Relaxed structures from a DFT study of a free-standing (001) film of 5 cation layers cut from polar orthorhombic (Pca21) HfO2; polar axis c, bare, faces named by its polarization as cut

They can include metastable forms, forms that only their symmetry keeps from distorting, and reference structures, such as a clean host or a free molecule. Many lattices were held, and may come from another functional. Learned potentials proposed many of the starting structures, and made any amorphous part.

A film (10 Hf and 20 O atoms), relaxed in r2SCAN+rVV10:
30
Lattice="5.0147 0 0 0 5.2247 0 0 0 26" pbc="T T F"
O 4.597 0.908 7.018
O 0.422 3.52 7.019
Hf 4.075 2.522 8.034
Hf 0.944 5.134 8.035
O 2.47 1.199 8.909
O 2.549 3.812 8.909
O 4.995 1.378 9.474
O 0.024 3.99 9.474
Hf 1.424 2.603 10.359
Hf 3.595 5.215 10.36
O 2.282 1.127 11.523
O 2.736 3.74 11.523
O 4.725 0.467 11.987
O 0.293 3.079 11.987
Hf 3.656 2.137 12.911
Hf 1.363 4.75 12.911
O 2.738 0.554 14.009
O 2.28 3.166 14.009
O 4.825 1.888 14.552
O 0.194 4.501 14.552
Hf 3.968 0.367 15.68
Hf 1.051 2.98 15.68
O 2.523 1.758 16.522
O 2.496 4.37 16.522
O 0.068 1.566 17.124
O 4.951 4.178 17.124
Hf 1.58 0.277 17.969
Hf 3.439 2.889 17.969
O 2.944 1.261 18.981
O 2.074 3.874 18.982

A film (10 Hf and 20 O atoms), relaxed in r2SCAN+rVV10:
30
Lattice="5.0147 0 0 0 5.2247 0 0 0 26.5" pbc="T T F"
O 2.214 0.646 6.976
O 4.687 3.427 7.171
Hf 3.437 1.937 7.855
Hf 0.955 4.672 8.061
O 2.214 3.231 8.673
O 4.891 1.033 8.958
O 2.407 0.795 9.576
O 0.063 3.848 9.871
Hf 1.31 2.298 10.437
Hf 3.833 5.148 10.778
O 2.558 3.605 11.332
O 4.888 1.492 11.683
O 2.379 1.167 12.18
O 4.705 4.274 12.521
Hf 3.421 2.745 13.088
Hf 0.936 0.356 13.426
O 2.218 4.061 14.039
O 4.837 1.863 14.312
O 2.336 1.61 14.847
O 0 4.584 15.107
Hf 1.226 3.179 15.816
Hf 3.757 0.662 15.949
O 2.664 4.315 16.694
O 0.235 1.688 16.849
O 2.933 1.416 17.766
O 0.403 3.997 17.765
Hf 4.393 2.509 18.649
Hf 1.839 5.124 18.58
O 0.576 1.212 19.524
O 3.051 3.851 19.456

A film (10 Hf and 20 O atoms), relaxed in r2SCAN+rVV10:
30
Lattice="5.0147 0 0 0 5.2247 0 0 0 26.5" pbc="T T F"
O 4.772 2.098 6.992
O 2.264 4.711 6.991
Hf 0.963 0.815 7.868
Hf 3.47 3.427 7.867
O 2.41 1.924 8.716
O 4.917 4.537 8.716
O 0.122 1.62 9.712
O 2.629 4.233 9.712
Hf 4.11 0.122 10.592
Hf 1.603 2.734 10.592
O 2.684 1.291 11.496
O 0.177 3.903 11.495
O 0.053 1.099 12.336
O 2.561 3.712 12.336
Hf 3.677 2.233 13.252
Hf 1.17 4.846 13.252
O 2.293 1.093 14.169
O 4.801 3.705 14.168
O 4.68 1.279 15.003
O 2.173 3.891 15.002
Hf 3.258 0.106 15.907
Hf 0.751 2.718 15.907
O 2.232 1.605 16.789
O 4.74 4.217 16.788
O 4.958 1.908 17.783
O 2.45 4.52 17.783
Hf 1.389 0.797 18.631
Hf 3.897 3.41 18.631
O 2.595 2.081 19.509
O 0.088 4.693 19.508
